Relaxed structures: CuC2N3

The amount of Ir in CuC2N3 was varied, by putting it in place of one Cu atom in cells of 36 and 24 atoms. In each cell the atoms and the lattice relaxed.

Ir substituting for Cu in CuC2N3 (Cmcm), 16.7% Ir, spin-polarized, relaxed in r2SCAN+D3(BJ):
36
Lattice="0.0379 -5.7167 0.1646 -5.0045 -2.8255 0.054 -0.0932 0.445 -15.9775" pbc="T T T"
Cu -0.146 -5.31 -15.779
N -0.169 -0.221 -14.28
N -3.45 -5.854 -14.195
N -1.802 -3.031 -14.229
C -0.147 -0.573 -13.173
C -3.431 -6.203 -13.082
C -1.78 -3.371 -13.112
N -1.768 -3.932 -11.961
N -0.155 -1.146 -12.025
N -3.411 -6.774 -11.936
C -3.401 -6.246 -10.769
C -4.993 -3.379 -10.85
C -1.726 -3.373 -10.803
N -4.839 -3.005 -9.755
N -1.688 -3.021 -9.693
N -3.384 -5.937 -9.646
Cu -3.501 -5.68 -7.857
Cu -1.943 -2.607 -7.926
Ir -4.677 -2.512 -7.915
N -1.632 -2.195 -6.174
N -3.343 -5.152 -6.115
N -4.79 -7.8 -5.9
C -1.632 -1.861 -5.058
C -3.319 -4.766 -5.016
C -4.899 -7.499 -4.778
N -3.283 -4.175 -3.876
N -1.625 -1.314 -3.895
N -4.976 -6.944 -3.63
C -3.312 -4.714 -2.713
C -1.671 -1.874 -2.745
C -0.006 -4.714 -2.552
N -3.328 -5.036 -1.592
N -1.709 -2.212 -1.628
N -0.028 -5.085 -1.449
Cu -3.338 -5.649 0.101
Cu -1.715 -2.845 0.06

Ir substituting for Cu in CuC2N3 (Cmcm), 16.7% Ir, spin-polarized, relaxed in rVV10:
36
Lattice="0.0185 -5.6896 0.1732 -5.1164 -2.8292 0.0783 -0.0283 0.4587 -16.2689" pbc="T T T"
N -0.103 -0.071 -14.571
N -3.461 -5.749 -14.37
N -1.783 -2.914 -14.443
C -0.075 -0.421 -13.452
C -1.747 -3.24 -13.313
C -3.437 -6.076 -13.24
N -0.06 -1.012 -12.304
N -1.711 -3.8 -12.151
N -3.397 -6.636 -12.078
C -5.021 -3.279 -11.076
C -1.688 -3.243 -10.981
C -3.447 -6.088 -10.906
N -4.857 -2.993 -9.945
N -1.661 -2.9 -9.858
N -3.477 -5.765 -9.778
Ir -4.682 -2.647 -8.064
Cu -1.889 -2.553 -8.06
Cu -3.696 -5.447 -7.975
N -1.658 -2.261 -6.255
N -3.467 -5.159 -6.168
N -4.843 -7.96 -6.015
C -1.679 -1.951 -5.122
C -3.431 -4.827 -5.042
C -4.999 -7.636 -4.892
N -3.374 -4.27 -3.874
N -1.69 -1.419 -3.942
N -0.017 -4.222 -3.83
C -1.729 -1.987 -2.785
C -3.419 -4.826 -2.71
C -0.041 -4.804 -2.676
N -1.762 -2.318 -1.656
N -3.445 -5.15 -1.58
N -0.066 -5.147 -1.556
Cu -1.766 -2.85 0.084
Cu -3.438 -5.678 0.16
Cu -0.077 -5.678 0.159

Ir substituting for Cu in CuC2N3 (Cmcm), 25% Ir, spin-polarized, relaxed in r2SCAN+D3(BJ):
24
Lattice="-3.1086 0.0009 -0.0019 0.0017 -5.7647 0.2254 1.5635 2.267 16.061" pbc="T T T"
Cu -1.56 -2.944 0.173
N -0.006 -0.572 1.653
N -1.559 -3.498 1.883
C -0.009 -0.897 2.772
C -1.562 -3.805 3.008
N -0.01 -1.463 3.918
N -1.563 -4.337 4.172
C -0.014 -0.94 5.084
C -1.569 -3.756 5.318
N -0.017 -0.711 6.23
N -1.574 -3.38 6.419
Ir -0.018 -0.456 8.117
Cu -1.575 -2.768 8.156
N -1.573 -2.848 9.981
N -0.016 -0.067 9.997
C -1.564 -2.563 11.109
C -0.009 0.259 11.119
N -1.552 -2.05 12.282
N -0.002 0.822 12.271
C -1.554 -2.598 13.433
C -0.001 0.267 13.425
N 0.001 -0.059 14.545
N -1.554 -2.908 14.556
Cu 1.557 -3.455 16.26

Ir substituting for Cu in CuC2N3 (Cmcm), 25% Ir, spin-polarized, relaxed in rVV10:
24
Lattice="-3.1557 0.0006 -0.001 0.0012 -5.8093 0.1743 1.5825 2.4369 16.3213" pbc="T T T"
Cu -1.589 -2.947 0.152
N -0.01 -0.477 1.7
N -1.587 -3.418 1.904
C -0.011 -0.796 2.831
C -1.587 -3.723 3.039
N -0.011 -1.366 3.987
N -1.585 -4.267 4.208
C -0.012 -0.837 5.163
C -1.591 -3.701 5.372
N -0.013 -0.608 6.32
N -1.596 -3.35 6.492
Ir -0.013 -0.34 8.229
Cu -1.598 -2.859 8.27
N -1.596 -2.819 10.105
N -0.013 0.028 10.134
C -1.592 -2.531 11.242
C -0.012 0.329 11.275
N -1.586 -2.009 12.423
N -0.011 0.887 12.44
C -1.586 -2.564 13.584
C -0.01 0.326 13.603
N -1.585 -2.873 14.717
N -0.008 0.008 14.735
Cu 1.572 -3.336 16.464
